Relaxed structures: Pnnm FeSe2(001) on R-3c Al2O3(0001)

3 cells of FeSe2(001) on 4 of Al2O3(0001), with [100] along [1-210]; the film is strained by −0.4% and −4.5% in the plane and +1.1% along its normal. The learned potential PET-MAD placed the film on the substrate, for up to three pairs of terminations. DFT then relaxed up to 6 Å on each side of the interface, with the rest of the substrate held and the rest of the film rigid, and the same atoms of each slab alone.

The interface (64 Al, 39 Fe, 96 O and 78 Se atoms), relaxed in r2SCAN+rVV10:
277
Lattice="4.7491 0 0 0 16.4512 0 0 0 53.76" pbc="T T F"
Al 0.001 2.742 6.941
Al 2.375 6.855 6.941
Al 0.001 10.968 6.941
Al 2.375 15.081 6.941
O 3.249 0.062 7.133
O 0.804 1.268 7.134
O 3.071 2.781 7.133
O 0.875 4.175 7.133
O 3.178 5.381 7.134
O 0.697 6.894 7.133
O 3.249 8.288 7.133
O 0.804 9.494 7.134
O 3.071 11.007 7.133
O 0.875 12.4 7.133
O 3.178 13.606 7.134
O 0.697 15.12 7.133
Al 2.375 1.37 8.016
Al 0 5.483 8.016
Al 2.375 9.595 8.016
Al 0 13.708 8.016
Al 0 0 8.28
Al 2.375 4.112 8.28
Al 0 8.225 8.28
Al 2.375 12.338 8.28
O 1.637 0.089 9.28
O 3.853 1.371 9.281
O 1.634 2.649 9.28
O 4.012 4.202 9.28
O 1.478 5.484 9.281
O 4.009 6.762 9.28
O 1.637 8.315 9.28
O 3.853 9.596 9.281
O 1.634 10.875 9.28
O 4.012 12.427 9.28
O 1.478 13.709 9.281
O 4.009 14.988 9.28
Al 0 2.741 10.155
Al 2.375 6.854 10.155
Al 0 10.967 10.155
Al 2.375 15.079 10.155
Al 2.374 1.371 10.612
Al 0 5.484 10.612
Al 2.374 9.597 10.612
Al 0 13.709 10.612
O 0.727 1.482 11.457
O 3.295 2.742 11.457
O 0.727 4.001 11.457
O 3.102 5.595 11.457
O 0.92 6.855 11.457
O 3.102 8.114 11.457
O 0.727 9.708 11.457
O 3.295 10.967 11.457
O 0.727 12.227 11.457
O 3.102 13.821 11.457
O 0.92 15.08 11.457
O 3.102 16.34 11.457
Al 0 0 12.295
Al 2.375 4.113 12.295
Al 0 8.226 12.295
Al 2.375 12.338 12.295
Al 0 2.742 12.778
Al 2.375 6.855 12.778
Al 0 10.967 12.778
Al 2.375 15.08 12.778
O 1.454 0 13.616
O 4.022 1.26 13.616
O 1.647 2.853 13.616
O 3.829 4.113 13.616
O 1.647 5.372 13.616
O 4.022 6.966 13.616
O 1.454 8.226 13.616
O 4.022 9.485 13.616
O 1.647 11.079 13.616
O 3.829 12.338 13.616
O 1.647 13.598 13.616
O 4.022 15.192 13.616
Al 2.375 1.371 14.454
Al 0 5.484 14.454
Al 2.375 9.596 14.454
Al 0 13.709 14.454
Al 0 0 14.937
Al 2.375 4.113 14.937
Al 0 8.226 14.937
Al 2.375 12.338 14.937
O 3.102 0.111 15.775
O 0.92 1.371 15.775
O 3.102 2.631 15.775
O 0.727 4.224 15.775
O 3.295 5.484 15.775
O 0.727 6.743 15.775
O 3.102 8.337 15.775
O 0.92 9.596 15.775
O 3.102 10.856 15.775
O 0.727 12.45 15.775
O 3.295 13.709 15.775
O 0.727 14.969 15.775
Al 0 2.742 16.613
Al 2.375 6.855 16.613
Al 0 10.967 16.613
Al 2.375 15.08 16.613
Al 2.375 1.371 17.096
Al 0 5.484 17.096
Al 2.375 9.596 17.096
Al 0 13.709 17.096
O 4.022 1.482 17.933
O 1.454 2.742 17.933
O 4.022 4.001 17.933
O 1.647 5.595 17.933
O 3.829 6.855 17.933
O 1.647 8.114 17.933
O 4.022 9.708 17.933
O 1.454 10.967 17.933
O 4.022 12.227 17.933
O 1.647 13.821 17.933
O 3.829 15.08 17.933
O 1.647 16.34 17.933
Al 4.747 0.003 18.79
Al 2.362 4.083 18.781
Al 0.004 8.228 18.812
Al 2.387 12.367 18.797
Al 2.38 6.848 19.178
Al 0.006 10.975 19.185
Al 4.747 2.734 19.264
Al 2.369 15.107 19.27
O 3.271 0.038 20.108
O 0.732 1.278 20.113
O 3.099 2.852 20.092
O 0.915 4.128 20.076
O 0.791 6.95 20.143
O 3.276 8.182 20.136
O 0.738 9.534 20.119
O 3.17 11.062 20.145
O 3.098 13.602 20.095
O 0.716 15.181 20.094
O 3.107 5.475 20.177
O 0.862 12.302 20.169
Al 2.364 1.364 21.138
Al 0.024 5.432 21.147
Al 4.734 13.788 21.147
Al 2.393 9.613 21.158
Al 4.736 0.034 21.392
Al 2.375 4.063 21.39
Al 0.029 8.218 21.448
Al 2.377 12.411 21.425
Al 2.404 6.811 21.939
Al 0.011 11.018 21.979
O 1.67 2.682 22.248
O 3.962 4.174 22.202
O 1.509 5.396 22.243
O 1.627 8.306 22.223
O 3.908 9.565 22.215
O 1.688 10.955 22.235
O 3.996 15.078 22.221
O 1.554 0.107 22.26
O 3.884 1.334 22.335
O 4.075 6.799 22.294
O 3.944 12.48 22.298
O 1.503 13.714 22.251
Al 0.03 2.763 22.708
Al 2.356 15.125 22.732
Se 2.774 4.617 25.11
Se 0.071 8.665 25.128
Se 2.804 10.041 25.126
Se 0.081 14.077 25.149
Se 4.748 3.134 25.175
Se 2.817 15.491 25.168
Fe 3.774 1.096 25.338
Fe 3.817 6.623 25.362
Fe 3.81 12.073 25.394
Fe 1.445 3.87 26.947
Se 0.384 0.388 27.003
Se 2.451 1.839 27.003
Se 0.406 5.897 27.007
Se 2.475 7.341 27.007
Fe 1.436 9.346 26.979
Se 0.396 11.349 27.029
Se 2.455 12.792 27.027
Fe 1.411 14.818 26.964
Fe 3.8 1.121 28.788
Se 0.085 3.158 28.77
Se 2.771 4.572 28.771
Fe 3.804 6.602 28.797
Se 0.09 8.639 28.783
Se 2.778 10.049 28.785
Fe 3.806 12.088 28.807
Se 0.085 14.121 28.783
Se 2.771 15.534 28.776
Se 0.401 0.416 30.586
Se 2.454 1.824 30.587
Fe 1.432 3.862 30.586
Se 0.401 5.899 30.586
Se 2.454 7.308 30.587
Fe 1.432 9.346 30.586
Se 0.401 11.383 30.586
Se 2.454 12.791 30.587
Fe 1.432 14.83 30.586
Fe 3.801 1.121 32.392
Se 0.083 3.158 32.39
Se 2.777 4.567 32.391
Fe 3.801 6.604 32.392
Se 0.083 8.642 32.39
Se 2.777 10.05 32.391
Fe 3.801 12.088 32.392
Se 0.083 14.126 32.39
Se 2.777 15.534 32.391
Se 0.401 0.416 34.196
Se 2.454 1.824 34.197
Fe 1.432 3.862 34.196
Se 0.401 5.899 34.196
Se 2.454 7.308 34.197
Fe 1.432 9.346 34.196
Se 0.401 11.383 34.196
Se 2.454 12.791 34.197
Fe 1.432 14.83 34.196
Fe 3.801 1.121 36.002
Se 0.083 3.158 36
Se 2.777 4.567 36.001
Fe 3.801 6.604 36.002
Se 0.083 8.642 36
Se 2.777 10.05 36.001
Fe 3.801 12.088 36.002
Se 0.083 14.126 36
Se 2.777 15.534 36.001
Se 0.401 0.416 37.806
Se 2.454 1.824 37.806
Fe 1.432 3.862 37.805
Se 0.401 5.899 37.806
Se 2.454 7.308 37.806
Fe 1.432 9.346 37.805
Se 0.401 11.383 37.806
Se 2.454 12.791 37.806
Fe 1.432 14.83 37.805
Fe 3.801 1.121 39.611
Se 0.083 3.158 39.609
Se 2.777 4.567 39.61
Fe 3.801 6.604 39.611
Se 0.083 8.642 39.609
Se 2.777 10.05 39.61
Fe 3.801 12.088 39.611
Se 0.083 14.126 39.609
Se 2.777 15.534 39.61
Se 0.401 0.416 41.415
Se 2.454 1.824 41.416
Fe 1.432 3.862 41.415
Se 0.401 5.899 41.415
Se 2.454 7.308 41.416
Fe 1.432 9.346 41.415
Se 0.401 11.383 41.415
Se 2.454 12.791 41.416
Fe 1.432 14.83 41.415
Fe 3.804 1.122 43.211
Se 0.083 3.159 43.224
Se 2.775 4.567 43.226
Fe 3.804 6.605 43.211
Se 0.083 8.643 43.224
Se 2.775 10.051 43.226
Fe 3.804 12.089 43.211
Se 0.083 14.127 43.224
Se 2.775 15.535 43.226
Se 0.42 0.389 44.972
Se 2.437 1.858 44.97
Fe 1.432 3.866 45.038
Se 0.42 5.872 44.972
Se 2.437 7.341 44.97
Fe 1.432 9.35 45.038
Se 0.42 11.356 44.972
Se 2.437 12.825 44.97
Fe 1.432 14.833 45.038
Fe 3.802 1.124 46.564
Fe 3.802 6.608 46.564
Fe 3.802 12.091 46.564
Se 0.046 3.116 46.867
Se 2.815 4.612 46.864
Se 0.046 8.6 46.867
Se 2.815 10.096 46.864
Se 0.046 14.084 46.867
Se 2.815 15.58 46.864

The strained slab of Pnnm FeSe2(001) alone (39 Fe and 78 Se atoms), relaxed in r2SCAN+rVV10:
117
Lattice="4.7491 0 0 0 16.4512 0 0 0 35.84" pbc="T T F"
Se 0.101 3.275 7.009
Se 2.858 4.753 7.009
Se 0.101 8.759 7.01
Se 2.858 10.237 7.009
Se 0.101 14.243 7.009
Se 2.858 15.72 7.009
Fe 3.854 1.272 7.353
Fe 3.854 6.756 7.353
Fe 3.854 12.239 7.353
Fe 1.479 4.014 8.863
Fe 1.479 9.498 8.863
Fe 1.479 14.982 8.863
Se 0.453 0.54 8.951
Se 2.506 2.005 8.951
Se 0.453 6.024 8.951
Se 2.506 7.489 8.951
Se 0.453 11.507 8.951
Se 2.506 12.973 8.951
Fe 3.853 1.272 10.725
Se 0.137 3.308 10.693
Se 2.823 4.718 10.692
Fe 3.853 6.755 10.725
Se 0.137 8.792 10.693
Se 2.823 10.202 10.693
Fe 3.853 12.239 10.725
Se 0.137 14.276 10.693
Se 2.823 15.686 10.692
Se 0.451 0.568 12.506
Se 2.504 1.976 12.506
Fe 1.482 4.014 12.505
Se 0.451 6.051 12.506
Se 2.504 7.459 12.506
Fe 1.482 9.498 12.505
Se 0.451 11.535 12.506
Se 2.504 12.943 12.506
Fe 1.482 14.982 12.505
Fe 3.852 1.272 14.311
Se 0.133 3.31 14.309
Se 2.827 4.718 14.311
Fe 3.852 6.756 14.311
Se 0.133 8.794 14.309
Se 2.827 10.202 14.311
Fe 3.852 12.24 14.311
Se 0.133 14.277 14.309
Se 2.827 15.686 14.311
Se 0.451 0.568 16.115
Se 2.504 1.976 16.116
Fe 1.482 4.014 16.115
Se 0.451 6.051 16.115
Se 2.504 7.459 16.116
Fe 1.482 9.498 16.115
Se 0.451 11.535 16.115
Se 2.504 12.943 16.116
Fe 1.482 14.982 16.115
Fe 3.852 1.272 17.921
Se 0.133 3.31 17.919
Se 2.827 4.718 17.92
Fe 3.852 6.756 17.921
Se 0.133 8.794 17.919
Se 2.827 10.202 17.92
Fe 3.852 12.24 17.921
Se 0.133 14.277 17.919
Se 2.827 15.686 17.92
Se 0.451 0.568 19.725
Se 2.504 1.976 19.726
Fe 1.482 4.014 19.724
Se 0.451 6.051 19.725
Se 2.504 7.459 19.726
Fe 1.482 9.498 19.724
Se 0.451 11.535 19.725
Se 2.504 12.943 19.726
Fe 1.482 14.982 19.724
Fe 3.852 1.272 21.53
Se 0.133 3.31 21.529
Se 2.827 4.718 21.53
Fe 3.852 6.756 21.53
Se 0.133 8.794 21.529
Se 2.827 10.202 21.53
Fe 3.852 12.24 21.53
Se 0.133 14.277 21.529
Se 2.827 15.686 21.53
Se 0.451 0.568 23.334
Se 2.504 1.976 23.335
Fe 1.482 4.014 23.334
Se 0.451 6.051 23.334
Se 2.504 7.459 23.335
Fe 1.482 9.498 23.334
Se 0.451 11.535 23.334
Se 2.504 12.943 23.335
Fe 1.482 14.982 23.334
Fe 3.854 1.274 25.13
Se 0.133 3.311 25.143
Se 2.825 4.719 25.145
Fe 3.854 6.757 25.13
Se 0.133 8.795 25.143
Se 2.825 10.203 25.145
Fe 3.854 12.241 25.13
Se 0.133 14.279 25.143
Se 2.825 15.687 25.145
Se 0.47 0.541 26.892
Se 2.487 2.01 26.89
Se 0.47 6.024 26.892
Se 2.487 7.493 26.89
Se 0.47 11.508 26.892
Se 2.487 12.977 26.89
Fe 1.482 4.018 26.957
Fe 1.482 9.501 26.957
Fe 1.482 14.985 26.957
Fe 3.852 1.276 28.483
Fe 3.852 6.759 28.483
Fe 3.852 12.243 28.483
Se 0.097 3.268 28.786
Se 2.865 4.764 28.783
Se 0.097 8.752 28.786
Se 2.865 10.248 28.783
Se 0.097 14.235 28.786
Se 2.865 15.731 28.783
